Relaxed structures from a DFT study of an O vacancy near the interface of HfO2/SiO2 on Si0.5Ge0.5(001) strained to Si

They can include metastable forms and reference structures, such as a clean host or a free molecule. Learned potentials proposed many of the starting structures, and made any amorphous part.

A reaction's end (Ge40H6Hf33O129Si82), relaxed in r2SCAN:
290
Lattice="10.8885 0 0 0 10.8885 0 1.0953 -0.3708 38.3968" pbc="T T T"
O 2.834 2.752 0.007
O 8.297 8.129 0.05
Si 9.453 9.27 0.139
Si 4.027 3.859 0.164
Si 1.961 7.052 0.245
Si 4.022 9.439 0.228
Si 1.586 1.739 0.272
Si 7.202 6.967 0.344
Si 7.476 1.806 0.43
Si 9.106 3.617 0.436
Si 0.191 8.106 1.441
Si 2.82 0.093 1.497
Si 5.636 2.749 1.545
Ge 5.59 8.226 1.528
Si 8.469 0.043 1.573
Si 3.019 5.489 1.581
Ge 0.061 2.798 1.675
Si 8.297 5.412 1.68
Si 4.239 1.383 2.913
Si 9.746 6.792 2.939
Ge 1.526 9.52 2.887
Ge 7.001 9.603 2.943
Ge 1.538 4.2 2.979
Ge 4.307 6.846 3.032
Ge 9.739 1.323 3.111
Ge 6.917 4.094 3.066
Si 5.569 0.028 4.346
Si 2.9 2.748 4.307
Si 8.367 8.172 4.297
Si 8.345 2.74 4.42
Si 0.156 5.495 4.41
Si 2.909 8.229 4.358
Ge 0.245 -0.043 4.455
Ge 5.625 5.492 4.499
Ge 1.599 1.417 5.811
Ge 6.962 1.365 5.76
Ge 4.175 4.099 5.794
Si 9.707 4.104 5.795
Ge 1.554 6.855 5.76
Ge 7.052 6.883 5.837
Ge 9.657 9.509 5.786
Si 4.255 9.56 5.78
Si 2.937 0.029 7.201
Si 8.338 0.031 7.168
Ge 5.6 2.748 7.181
Si 11.043 2.742 7.193
Si 2.888 5.511 7.189
Si 8.386 5.457 7.207
Si 5.596 8.21 7.2
Ge 11.055 8.175 7.21
Ge 4.253 1.401 8.635
Si 9.678 1.369 8.566
Ge 1.547 4.128 8.57
Ge 6.981 4.119 8.603
Si 4.248 6.826 8.586
Ge 1.543 9.573 8.606
Ge 7.006 9.562 8.587
Ge 9.69 6.821 8.654
Si 10.982 -0.001 9.972
Ge 5.669 0.057 10.04
Si 8.324 2.698 9.969
Si 2.933 2.829 9.998
Si 5.578 5.467 9.988
Si 2.914 8.185 9.979
Si 8.34 8.217 10.03
Ge 11.093 5.465 10.059
Ge 1.531 1.391 11.236
Ge 9.625 4.08 11.369
Ge 6.95 6.827 11.378
Ge 4.274 9.543 11.384
Ge 7.02 1.413 11.528
Si 4.289 4.141 11.455
Ge 1.579 6.879 11.47
Si 9.66 9.556 11.452
Si 2.909 0.105 12.635
Ge 11.032 2.671 12.695
Si 8.304 5.472 12.763
Si 11.005 8.204 12.836
Si 8.307 -0.055 12.938
Si 5.617 2.795 12.904
Si 2.994 5.541 12.854
Ge 5.627 8.195 12.88
Ge 1.539 4.109 14.008
Ge 1.591 9.636 14.03
Si 4.228 1.336 14.146
Ge 9.716 1.321 14.234
Si 9.601 6.823 14.178
Ge 6.983 4.21 14.315
Ge 4.245 6.911 14.427
Ge 6.973 9.489 14.488
Si 10.881 5.255 15.336
Si 2.627 2.537 15.354
Si 0.518 0.247 15.483
Si 8.693 3.011 15.483
Si 3.216 8.813 15.541
Si 5.017 10.462 15.522
Si 6.083 6.018 15.659
Si 7.994 7.634 15.762
O 1.549 1.44 15.917
O 9.842 4.105 15.951
H 0.737 5.922 16.427
O 3.128 3.316 16.694
O 8.139 2.263 16.822
H 5.275 0.062 16.908
O 11.132 10.341 16.888
O 2.402 8.711 16.996
H 8.275 5.212 17.15
O 5.431 5.606 17.116
O 8.696 7.84 17.277
H 7.752 5.439 17.618
Si 1.198 9.427 17.846
Si 2.653 3.406 18.241
O 6.443 3.493 18.327
Si 7.873 2.72 18.351
O 1.115 3.965 18.361
O 10.151 5.909 18.385
Si 5.391 4.711 18.457
Si 9.715 7.461 18.506
O 11.078 8.333 18.478
O 9.26 3.465 18.819
O 2.756 1.942 18.91
O 3.859 4.324 18.86
Si 10.565 4.458 18.987
O 1.906 10.31 19.007
O 7.533 1.456 19.272
O 6.008 5.591 19.668
Si 2.096 0.804 19.842
O 8.974 7.706 19.963
O 0.611 1.359 20.232
O 6.733 10.047 20.314
Si 7.596 0.525 20.578
O 10.797 4.654 20.564
O 9.194 0.248 20.774
O 2.964 0.579 21.183
Si 6.438 5.167 21.171
Si 10.444 1.041 21.391
O 7.88 4.501 21.422
Si 9.226 7.97 21.551
Hf 6.052 8.78 21.644
O 5.326 4.13 21.776
O 6.434 6.638 21.879
O 10.41 8.925 21.89
O 7.128 1.197 21.964
O 3.302 5.739 21.995
Hf 9.768 4.451 22.17
O 4.198 8.211 22.208
O 10.067 2.401 22.263
O 9.36 6.562 22.406
O 7.903 8.559 22.402
O 2.885 3.129 22.496
Si 3.929 4.345 22.529
O 1.599 7.68 22.466
O 11.108 0.266 22.654
Si 3.062 7.168 22.697
O 5.443 10.258 22.898
Hf 3.178 1.018 23.102
Hf 0.735 9.213 23.435
O 11.338 4.81 23.483
O 2.628 9.938 23.604
Hf 7.629 6.626 23.684
Hf 6.62 0.838 23.853
O 4.936 1.935 23.898
O 1.632 1.799 24.068
O 3.881 4.579 24.186
O 6.513 4.992 24.153
Hf 10.477 1.52 24.292
O 8.448 1.963 24.342
O 8.904 4.855 24.293
O 3.39 7.191 24.372
O 5.923 7.604 24.386
Hf 1.884 3.813 24.509
Hf 4.481 9.182 24.453
O 11.512 7.811 24.978
Hf 10.474 6.02 25.074
O 8.783 7.448 25.128
O 10.672 10.577 25.054
O 6.26 10.139 25.214
Hf 7.543 3.59 25.346
Hf 5.08 5.908 25.317
O 3.752 0.319 25.382
O 11.036 3.058 25.587
O 1.422 5.464 25.806
O 6.613 1.66 25.867
Hf 4.577 2.183 26.038
O 2.754 2.996 26.233
O 5.625 3.995 26.264
Hf 2.198 7.305 26.338
O 3.754 8.761 26.355
O 6.744 6.256 26.651
O 3.801 6.013 26.839
O 9.832 5.982 26.947
O 8.639 9.759 26.852
Hf 6.855 -0.256 27.081
Hf 8.337 7.576 27.12
Hf 10.559 10.405 27.114
O 1.489 0.761 27.171
O 8.034 3.743 27.237
O 1.317 9.105 27.193
Hf 3.055 10.462 27.228
O 9.958 1.438 27.356
Hf 0.976 2.701 27.489
O 4.724 0.882 27.675
O 6.528 8.806 27.881
Hf 6.547 4.903 28.223
O 1.985 6.894 28.399
O 10.008 7.935 28.352
O 7.298 1.122 28.515
O 10.425 3.898 28.531
O 2.275 3.782 28.648
Hf 8.913 2.479 28.704
O 4.939 3.664 28.791
Hf 3.418 5.46 28.824
O 8.06 6.16 28.88
Hf 9.992 5.839 29.084
O 5.263 6.38 29.175
O 2.805 9.711 29.192
O 10.657 10.323 29.198
Hf 0.87 8.499 29.305
Hf 5.631 1.87 29.531
O 0.96 1.854 29.67
O 7.335 3.455 29.73
Hf 5.799 8.32 29.714
O 5.443 10.477 29.985
O 3.762 1.498 30.221
O 11.106 6.924 30.442
Hf 2.39 2.959 30.527
O 9.313 1.867 30.599
O 2.938 5.104 30.709
O 7.416 8.197 30.691
Hf 3.639 10.354 30.844
Hf 10.933 0.478 30.91
O 9.569 4.657 31.06
O 4.435 8.46 31.212
O 0.951 9.35 31.213
O 5.881 2.496 31.565
Hf 7.961 3.232 31.721
O 1.978 0.848 31.925
O 1.086 3.678 31.976
Si 10.607 4.493 32.279
Si 7.742 8.392 32.261
O 3.531 3.37 32.397
O 7.104 4.916 32.399
O 9.202 7.828 32.526
Hf 11.195 7.859 32.47
O 9.912 0.081 32.602
O 2.422 7.204 32.586
O 7.493 9.939 32.637
Si 4.862 2.592 32.841
Hf 2.543 5.175 32.786
O 11.264 5.802 32.948
O 7.835 1.693 32.95
O 3.243 9.829 33.021
O 6.529 7.579 33.075
Si 8.438 0.234 33.246
O 4.292 1.109 33.211
Si 2.778 0.467 33.314
O 4.752 5.933 33.263
Hf 4.085 7.943 33.282
O 9.785 3.572 33.374
Si 6.402 5.926 33.412
O 5.464 3.315 34.175
O 11.219 8.714 34.259
O 1.95 0.769 34.63
O 2.466 5.191 34.748
O 7.209 5.83 34.828
O 8.288 0.057 34.87
Si 10.003 3.425 35.038
O 3.446 7.606 35.14
O 11.528 2.871 35.383
O 3.506 2.534 35.65
O 8.803 2.506 35.572
O 9.669 4.909 35.569
O 9.282 7.46 35.569
Si 5.133 2.792 35.702
Si 10.78 8.133 35.692
O 6.213 1.56 35.833
Si 1.976 1.946 35.756
Si 8.516 6.048 35.783
Si 2.468 6.445 35.765
Si 7.826 1.236 35.874
O 11.848 6.974 36.052
O 10.836 9.211 36.94
O 5.463 3.789 36.954
O 1.883 1.248 37.216
O 2.889 5.879 37.232
O 7.909 5.954 37.287
O 8.154 0.779 37.378
H 5.72 9.618 37.381
H 10.678 3.66 37.499
O 3.994 7.951 38.209

A reaction's end (Ge40H6Hf33O129Si82), relaxed in r2SCAN:
290
Lattice="10.8885 0 0 0 10.8885 0 1.0953 -0.3708 38.3968" pbc="T T T"
O 2.806 2.694 0.009
O 8.263 8.078 0.059
Si 3.994 3.804 0.176
Si 1.92 6.993 0.244
Si 9.42 9.217 0.154
Si 3.984 9.38 0.239
Si 1.552 1.686 0.266
Si 7.17 6.914 0.348
Si 7.44 1.752 0.429
Si 9.067 3.559 0.444
Si 0.149 8.039 1.447
Si 2.776 0.033 1.5
Si 5.595 2.68 1.549
Ge 5.547 8.158 1.534
Si 2.968 5.425 1.582
Si 8.42 10.871 1.576
Ge 10.909 2.728 1.677
Si 8.251 5.35 1.687
Si 4.195 1.316 2.918
Si 9.702 6.725 2.946
Ge 1.482 9.452 2.89
Ge 6.956 9.536 2.947
Ge 1.493 4.13 2.982
Ge 4.255 6.777 3.033
Ge 9.693 1.255 3.114
Ge 6.871 4.023 3.069
Si 2.85 2.675 4.31
Si 8.316 8.099 4.302
Si 5.518 10.84 4.35
Si 8.294 2.664 4.425
Si 10.993 5.417 4.414
Si 2.857 8.154 4.362
Ge 5.563 5.41 4.496
Ge 0.189 10.766 4.457
Ge 1.545 1.339 5.807
Ge 6.912 1.283 5.766
Ge 4.12 4.019 5.804
Si 9.653 4.025 5.797
Ge 1.501 6.775 5.765
Ge 6.99 6.799 5.825
Ge 9.604 9.431 5.797
Si 4.204 9.479 5.781
Si 2.877 -0.057 7.193
Si 8.279 -0.055 7.183
Ge 5.543 2.66 7.187
Si 10.984 2.653 7.191
Si 2.827 5.426 7.2
Si 8.313 5.371 7.196
Si 5.539 8.117 7.196
Ge 10.994 8.083 7.219
Ge 4.195 1.302 8.631
Si 9.623 1.286 8.577
Ge 1.478 4.036 8.573
Ge 6.926 4.029 8.608
Si 4.192 6.74 8.592
Ge 9.603 6.729 8.646
Ge 1.487 9.487 8.6
Ge 6.949 9.454 8.59
Ge 5.598 -0.064 10.029
Si 8.267 2.613 9.985
Si 2.864 2.723 9.988
Si 5.523 5.374 9.992
Ge 10.98 5.355 10.043
Si 2.852 8.101 9.977
Si 10.92 10.787 9.972
Si 8.274 8.114 10.055
Ge 1.464 1.288 11.236
Si 4.221 4.032 11.428
Ge 9.543 3.992 11.422
Ge 6.881 6.721 11.414
Ge 1.452 6.799 11.404
Ge 4.213 9.442 11.406
Ge 6.969 1.274 11.501
Si 9.604 9.462 11.466
Si 2.834 0.002 12.647
Ge 10.954 2.538 12.707
Si 2.83 5.423 12.733
Si 5.544 2.631 12.842
Si 8.219 5.38 12.844
Ge 5.553 8.083 12.918
Si 10.946 8.113 12.855
Si 8.256 10.726 12.96
Ge 1.468 3.991 13.977
Si 4.177 1.222 14.139
Ge 1.537 9.54 14.072
Si 9.561 6.751 14.238
Ge 9.689 1.18 14.29
Ge 6.908 3.951 14.284
Ge 3.995 6.776 14.3
Ge 6.967 9.361 14.53
H 6.705 6.702 15.049
Si 2.614 2.483 15.344
Si 10.844 5.158 15.319
Si 5.701 5.656 15.408
Si 8.671 2.887 15.515
Si 3.216 8.717 15.525
Si 5.003 10.352 15.504
Si 0.534 0.158 15.571
O 1.531 1.405 15.928
O 9.761 4.049 15.932
Si 8.324 7.83 16.009
H 0.742 5.788 16.4
O 3.122 3.315 16.652
H 7.404 7.011 16.82
H 5.191 -0.052 16.904
O 8.205 2.158 16.897
O 5.422 5.671 17.023
O 2.534 8.652 17.041
O 11.29 10.292 17.019
O 9.316 8.282 17.269
Si 1.421 9.425 17.953
Si 2.703 3.475 18.213
O 6.577 3.664 18.169
O 10.184 6.013 18.343
Si 7.937 2.803 18.358
O 1.173 4.055 18.355
Si 5.457 4.806 18.384
Si 9.996 7.609 18.584
O 9.322 3.565 18.779
O 3.934 4.385 18.786
O 0.545 8.333 18.767
O 2.834 2.045 18.937
Si 10.616 4.566 18.96
O 2.186 10.378 19.012
O 7.5 1.664 19.394
O 6.046 5.667 19.619
Si 2.23 0.873 19.86
O 9.109 7.813 19.962
O 0.709 1.347 20.213
O 6.775 10.154 20.316
O 10.831 4.766 20.54
Si 7.646 0.622 20.607
O 9.253 0.34 20.712
Si 6.47 5.253 21.129
O 3.082 0.676 21.212
Si 10.512 1.098 21.361
O 7.914 4.589 21.395
Si 9.277 8.05 21.562
Hf 6.084 8.874 21.636
O 5.358 4.218 21.743
O 6.464 6.721 21.843
O 10.432 9.022 21.943
O 7.227 1.232 22.032
O 3.329 5.816 21.983
Hf 9.806 4.52 22.145
O 10.124 2.471 22.216
O 4.237 8.287 22.205
O 9.404 6.633 22.402
O 7.933 8.626 22.385
O 2.935 3.2 22.503
Si 3.97 4.426 22.516
O 1.634 7.762 22.465
O 11.155 0.341 22.646
Si 3.096 7.245 22.689
O 5.478 10.333 22.915
Hf 3.247 1.093 23.134
O 11.372 4.863 23.47
Hf 0.781 9.291 23.455
O 2.676 10.012 23.615
Hf 7.659 6.685 23.659
Hf 6.669 0.889 23.898
O 4.997 2.012 23.93
O 1.677 1.866 24.066
O 6.549 5.056 24.141
O 3.92 4.663 24.172
Hf 10.519 1.592 24.268
O 8.939 4.912 24.27
O 8.496 2.038 24.352
O 3.423 7.263 24.367
O 5.959 7.662 24.376
Hf 1.931 3.879 24.501
Hf 4.519 9.24 24.456
O 10.708 -0.236 25.047
O 11.542 7.873 24.981
Hf 10.505 6.078 25.059
O 8.807 7.494 25.117
O 6.301 10.181 25.234
Hf 7.586 3.656 25.34
Hf 5.119 5.97 25.31
O 3.801 0.383 25.394
O 11.075 3.118 25.579
O 1.455 5.525 25.793
O 6.666 1.708 25.897
Hf 4.625 2.24 26.074
O 2.798 3.055 26.223
O 5.667 4.055 26.249
Hf 2.231 7.359 26.334
O 3.79 8.815 26.359
O 6.776 6.303 26.65
O 3.833 6.064 26.83
O 9.861 6.025 26.932
O 8.68 9.8 26.855
Hf 6.894 -0.219 27.102
Hf 8.37 7.615 27.113
Hf 10.597 10.462 27.106
O 1.53 0.812 27.165
O 8.069 3.789 27.238
O 1.348 9.153 27.195
Hf 3.092 10.509 27.237
O 9.996 1.49 27.359
Hf 1.002 2.748 27.474
O 4.768 0.91 27.691
O 6.57 8.837 27.89
Hf 6.574 4.938 28.212
O 2.014 6.936 28.395
O 10.035 7.963 28.358
O 7.341 1.154 28.534
O 10.459 3.942 28.53
O 2.305 3.812 28.639
Hf 8.945 2.524 28.709
O 4.97 3.674 28.751
Hf 3.436 5.495 28.81
O 8.086 6.193 28.873
Hf 10.016 5.877 29.081
O 5.284 6.401 29.17
O 2.829 9.751 29.198
O 10.684 10.36 29.188
Hf 0.891 8.535 29.306
Hf 5.663 1.903 29.533
O 0.979 1.887 29.665
O 7.353 3.488 29.731
Hf 5.819 8.34 29.712
O 5.476 10.499 29.988
O 3.789 1.528 30.218
O 11.133 6.951 30.442
Hf 2.411 2.985 30.517
O 9.338 1.905 30.602
O 2.97 5.128 30.697
O 7.427 8.191 30.695
Hf 3.676 10.384 30.847
Hf 10.952 0.508 30.905
O 9.579 4.687 31.059
O 4.457 8.483 31.214
O 0.951 9.377 31.215
O 5.894 2.529 31.568
Hf 7.977 3.258 31.722
O 1.995 0.87 31.914
O 1.099 3.709 31.96
Si 10.618 4.516 32.276
Si 7.75 8.403 32.263
O 3.538 3.39 32.393
O 7.114 4.939 32.397
O 9.21 7.843 32.53
Hf 11.201 7.883 32.471
O 9.923 0.099 32.59
O 2.43 7.229 32.581
O 7.502 9.956 32.613
Si 4.869 2.615 32.839
Hf 2.553 5.198 32.77
O 7.844 1.708 32.94
O 11.272 5.825 32.948
O 3.254 9.846 33.019
O 6.539 7.598 33.086
Si 8.447 0.248 33.229
O 4.301 1.125 33.199
Si 2.786 0.484 33.306
O 4.757 5.952 33.251
Hf 4.09 7.96 33.286
O 9.798 3.584 33.366
Si 6.405 5.943 33.41
O 5.458 3.328 34.184
O 11.211 8.72 34.272
O 1.945 0.773 34.614
O 2.473 5.186 34.729
O 8.29 0.056 34.85
O 7.2 5.83 34.829
Si 10.003 3.421 35.032
O 3.447 7.599 35.141
O 11.525 2.869 35.383
O 8.802 2.498 35.56
O 9.664 4.901 35.568
O 9.273 7.447 35.575
O 3.5 2.521 35.651
Si 5.125 2.782 35.703
Si 10.771 8.119 35.697
O 6.21 1.551 35.814
Si 1.968 1.938 35.753
Si 8.507 6.035 35.785
Si 2.466 6.432 35.756
Si 7.823 1.227 35.859
O 11.846 6.96 36.039
O 5.446 3.755 36.975
O 10.817 9.175 36.962
O 1.862 1.22 37.201
O 2.868 5.839 37.219
O 7.891 5.917 37.283
O 8.142 0.753 37.359
H 5.685 9.559 37.393
H 10.634 3.602 37.505
O 3.952 7.897 38.222

A reaction's end (Ge40H6Hf33O129Si82), relaxed in HSE06:
290
Lattice="10.8885 0 0 0 10.8885 0 1.0953 -0.3708 38.3968" pbc="T T T"
O 2.84 2.729 0.03
O 8.303 8.113 0.075
Si 4.026 3.839 0.175
Si 1.961 7.045 0.248
Si 9.455 9.253 0.15
Si 4.019 9.431 0.238
Si 1.592 1.719 0.281
Si 7.471 1.792 0.446
Si 7.204 6.957 0.353
Si 9.097 3.599 0.455
Si 0.192 8.09 1.449
Si 2.823 0.08 1.511
Ge 5.587 8.214 1.533
Si 8.466 0.026 1.577
Si 5.633 2.733 1.56
Si 3.016 5.475 1.579
Ge 0.059 2.781 1.678
Si 8.294 5.399 1.689
Si 4.239 1.367 2.923
Si 9.747 6.775 2.943
Ge 1.527 9.503 2.893
Ge 7 9.588 2.948
Ge 1.536 4.186 2.979
Ge 4.305 6.829 3.034
Ge 9.738 1.305 3.114
Ge 6.915 4.079 3.074
Si 2.898 2.734 4.307
Si 8.367 8.154 4.297
Si 5.568 0.011 4.35
Si 8.347 2.725 4.422
Si 0.153 5.477 4.412
Si 2.91 8.214 4.36
Ge 5.622 5.478 4.505
Ge 0.245 10.827 4.458
Ge 6.964 1.347 5.76
Ge 1.599 1.402 5.813
Ge 4.171 4.083 5.796
Si 9.707 4.087 5.796
Ge 1.554 6.837 5.759
Ge 7.054 6.868 5.84
Si 4.256 9.543 5.782
Ge 9.655 9.492 5.787
Si 2.939 0.012 7.199
Si 8.339 0.014 7.168
Ge 5.6 2.732 7.176
Si 11.041 2.726 7.193
Si 8.387 5.439 7.207
Si 2.886 5.495 7.191
Si 5.596 8.194 7.2
Ge 11.054 8.157 7.208
Ge 4.255 1.386 8.631
Si 9.678 1.353 8.564
Ge 1.546 4.11 8.572
Ge 6.98 4.101 8.601
Si 4.25 6.809 8.583
Ge 7.008 9.544 8.587
Ge 1.544 9.555 8.601
Ge 9.692 6.803 8.654
Ge 5.672 0.044 10.035
Si 10.981 -0.019 9.964
Si 8.323 2.68 9.966
Si 2.938 2.814 9.995
Si 5.576 5.449 9.984
Si 2.916 8.166 9.971
Si 8.342 8.196 10.029
Ge 11.092 5.448 10.062
Ge 1.534 1.372 11.224
Ge 9.618 4.064 11.369
Ge 6.949 6.804 11.375
Ge 4.274 9.527 11.373
Si 9.662 9.54 11.443
Ge 7.021 1.397 11.529
Si 4.29 4.124 11.454
Ge 1.585 6.862 11.467
Si 2.911 0.085 12.626
Ge 11.035 2.653 12.678
Si 8.295 5.449 12.77
Si 11.007 8.188 12.823
Si 8.312 -0.077 12.929
Si 5.614 2.779 12.903
Si 3.001 5.525 12.853
Ge 5.629 8.184 12.864
Ge 1.533 4.093 13.997
Ge 1.597 9.612 14.023
Si 4.227 1.314 14.134
Ge 9.727 1.3 14.215
Si 9.607 6.807 14.159
Ge 6.979 4.178 14.333
Ge 4.262 6.898 14.416
Ge 6.98 9.464 14.473
Si 2.623 2.516 15.336
Si 10.867 5.238 15.325
Si 0.525 0.227 15.471
Si 8.706 2.981 15.479
Si 3.228 8.798 15.534
Si 5.026 10.441 15.501
Si 6.112 6.021 15.65
Si 8.009 7.611 15.741
O 1.55 1.422 15.898
O 9.819 4.105 15.935
H 0.724 5.903 16.415
O 3.124 3.301 16.668
O 8.215 2.188 16.819
H 5.287 0.04 16.887
O 11.14 10.324 16.875
O 2.423 8.713 16.996
O 5.469 5.706 17.133
O 8.677 7.811 17.265
Si 1.204 9.415 17.835
Si 2.687 3.405 18.221
O 6.587 3.617 18.163
Si 7.935 2.734 18.314
O 10.101 5.887 18.345
O 1.17 4.015 18.373
Si 5.459 4.736 18.417
O 11.084 8.304 18.439
Si 9.71 7.448 18.483
O 9.326 3.444 18.79
O 3.942 4.28 18.804
O 2.754 1.94 18.89
Si 10.594 4.472 18.971
O 1.895 10.307 19.001
O 7.479 1.56 19.299
H 5.201 8.493 19.404
H 5.066 7.788 19.648
O 6.022 5.563 19.68
Si 2.097 0.807 19.829
O 8.991 7.715 19.943
O 0.623 1.368 20.23
O 6.736 10.119 20.304
O 10.79 4.689 20.547
Si 7.588 0.592 20.577
O 9.188 0.315 20.734
O 2.969 0.592 21.165
Si 6.432 5.167 21.19
Si 10.443 1.072 21.38
O 7.873 4.515 21.45
Si 9.219 7.98 21.533
Hf 6.035 8.801 21.584
O 5.316 4.139 21.789
O 6.406 6.647 21.874
O 10.393 8.934 21.898
O 7.137 1.236 21.975
O 3.311 5.767 22.002
Hf 9.773 4.479 22.163
O 10.078 2.429 22.256
O 4.212 8.236 22.279
O 9.348 6.578 22.393
O 7.878 8.559 22.35
O 2.878 3.157 22.499
Si 3.923 4.367 22.539
O 1.61 7.711 22.46
O 11.078 0.279 22.644
Si 3.062 7.187 22.719
O 5.459 10.265 22.882
Hf 3.166 1.036 23.09
Hf 0.73 9.233 23.432
O 11.326 4.828 23.486
O 2.62 9.967 23.597
Hf 7.613 6.642 23.672
Hf 6.613 0.851 23.847
O 4.92 1.935 23.892
O 1.62 1.82 24.047
O 3.874 4.596 24.19
O 6.511 5.009 24.163
Hf 10.472 1.54 24.282
O 8.445 1.982 24.346
O 8.897 4.873 24.284
O 3.378 7.197 24.387
O 5.921 7.602 24.413
Hf 4.49 9.188 24.434
Hf 1.875 3.829 24.514
O 11.506 7.827 24.971
Hf 10.462 6.038 25.071
O 8.771 7.449 25.122
O 10.674 10.601 25.05
O 6.256 10.155 25.21
Hf 7.539 3.607 25.349
Hf 5.08 5.912 25.333
O 3.745 0.333 25.386
O 11.039 3.064 25.586
O 6.603 1.676 25.85
O 1.409 5.482 25.8
Hf 4.568 2.185 26.026
O 2.746 3.005 26.226
O 5.62 4.003 26.266
Hf 2.194 7.318 26.337
O 3.741 8.778 26.339
O 6.739 6.259 26.668
O 3.791 6.028 26.845
O 9.821 5.996 26.945
O 8.642 9.766 26.85
Hf 6.857 -0.247 27.075
Hf 8.335 7.58 27.12
Hf 10.563 10.424 27.11
O 1.489 0.769 27.177
O 8.021 3.748 27.245
O 1.312 9.115 27.196
Hf 3.054 10.468 27.227
O 9.964 1.452 27.366
Hf 0.972 2.707 27.492
O 4.724 0.895 27.669
O 6.537 8.822 27.888
Hf 6.547 4.912 28.236
O 1.98 6.903 28.398
O 10.006 7.931 28.356
O 7.292 1.134 28.505
O 10.419 3.907 28.532
Hf 8.907 2.489 28.707
O 2.274 3.785 28.65
O 4.942 3.679 28.807
Hf 3.413 5.468 28.825
O 8.06 6.168 28.885
Hf 9.991 5.851 29.081
O 5.253 6.395 29.178
O 2.806 9.716 29.194
O 10.659 10.326 29.192
Hf 0.866 8.506 29.302
Hf 5.629 1.875 29.531
O 0.958 1.863 29.683
O 7.333 3.455 29.74
Hf 5.802 8.334 29.718
O 5.436 10.483 29.977
O 3.764 1.504 30.225
O 11.102 6.931 30.441
Hf 2.391 2.967 30.53
O 9.303 1.862 30.596
O 2.928 5.103 30.707
O 7.413 8.216 30.701
Hf 3.638 10.363 30.846
Hf 10.927 0.479 30.907
O 9.577 4.64 31.085
O 4.445 8.479 31.221
O 0.938 9.352 31.21
O 5.888 2.488 31.575
Hf 7.964 3.231 31.728
O 1.98 0.841 31.927
O 1.1 3.68 31.99
Si 10.62 4.486 32.297
Si 7.751 8.401 32.267
O 3.545 3.382 32.389
O 7.11 4.911 32.419
O 9.208 7.837 32.522
Hf 11.197 7.858 32.47
O 9.916 0.087 32.602
O 2.434 7.208 32.589
O 7.503 9.943 32.654
Si 4.863 2.593 32.843
Hf 2.552 5.182 32.787
O 11.277 5.803 32.943
O 7.852 1.696 32.96
O 3.249 9.835 33.023
O 6.545 7.581 33.08
O 4.283 1.115 33.211
Si 8.45 0.238 33.254
Si 2.777 0.467 33.316
O 4.769 5.948 33.272
Hf 4.094 7.949 33.286
O 9.815 3.57 33.403
Si 6.416 5.933 33.422
O 5.455 3.305 34.184
O 11.215 8.703 34.266
O 1.95 0.771 34.63
O 2.478 5.204 34.746
O 7.222 5.838 34.837
O 8.301 0.06 34.877
Si 10.021 3.418 35.062
O 3.459 7.614 35.144
O 11.541 2.864 35.419
O 8.824 2.494 35.588
O 9.67 4.897 35.594
O 9.297 7.446 35.586
O 3.514 2.514 35.667
Si 5.137 2.776 35.71
Si 10.789 8.125 35.701
O 6.227 1.556 35.831
Si 1.986 1.93 35.772
Si 8.523 6.042 35.798
Si 2.484 6.454 35.765
Si 7.838 1.233 35.883
O 11.868 6.979 36.058
O 5.465 3.762 36.969
O 10.838 9.195 36.955
O 1.901 1.219 37.223
O 2.901 5.885 37.231
O 7.911 5.951 37.297
O 8.15 0.78 37.389
H 5.711 9.613 37.391
H 10.656 3.64 37.515
O 3.986 7.95 38.23
